Relaxed structures: P4/nmm NdOCl(001) on Fd-3m Ge(100)

1 cell of NdOCl(001) on 1 of Ge(100), with [010] along [011]; the film is strained by −0.8% and −0.8% in the plane and +1.0% along its normal. The learned potential PET-MAD placed the film on the substrate, for up to three pairs of terminations. DFT then relaxed up to 6 Å on each side of the interface, with the rest of the substrate held and the rest of the film rigid, and the same atoms of each slab alone.

The interface (6 Cl, 16 Ge, 2 H, 6 Nd and 6 O atoms), relaxed in r2SCAN+rVV10:
36
Lattice="4.0008 0 0 0 4.0008 0 0 0 57.6" pbc="T T F"
H 1.194 2.016 6.978
H 2.812 2.007 6.983
Ge 0.005 2.009 7.922
Ge 0.003 0.008 9.299
Ge 2.004 0.005 10.709
Ge 2.001 2.005 12.13
Ge 0 2 13.546
Ge 0 0 14.961
Ge 2 0 16.375
Ge 2 2 17.79
Ge 0 2 19.204
Ge 0 0 20.619
Ge 2 0 22.033
Ge 2 2 23.448
Ge 0.002 2 24.881
Ge 0.012 4 26.308
Ge 2.015 3.999 27.74
Ge 1.968 1.998 29.189
Cl 3.956 3.995 31.256
Nd 1.964 1.994 32.643
O 3.965 1.993 33.843
O 1.964 3.994 33.843
Nd 3.965 3.994 35.041
Cl 1.966 1.993 36.383
Cl 3.966 3.993 38.129
Nd 1.965 1.993 39.471
O 3.966 1.994 40.673
O 1.966 3.993 40.674
Nd 3.966 3.994 41.876
Cl 1.966 1.993 43.218
Cl 3.966 3.993 44.964
Nd 1.965 1.993 46.364
O 3.97 1.994 47.615
O 1.969 3.994 47.617
Nd 3.966 3.994 48.873
Cl 1.965 1.995 50.322

The strained slab of P4/nmm NdOCl(001) alone (6 Cl, 6 Nd and 6 O atoms), relaxed in r2SCAN+rVV10:
18
Lattice="4.0008 0 0 0 4.0008 0 0 0 33.6" pbc="T T F"
Cl 3.99 3.989 7.338
Nd 1.989 1.988 8.765
O 3.989 1.988 9.963
O 1.989 3.989 9.963
Nd 3.989 3.989 11.163
Cl 1.988 1.988 12.509
Cl 3.989 3.988 14.255
Nd 1.988 1.988 15.597
O 3.988 1.989 16.798
O 1.989 3.987 16.8
Nd 3.989 3.989 18.001
Cl 1.988 1.988 19.344
Cl 3.989 3.988 21.09
Nd 1.988 1.988 22.489
O 3.993 1.989 23.74
O 1.992 3.989 23.742
Nd 3.989 3.989 24.999
Cl 1.988 1.99 26.447
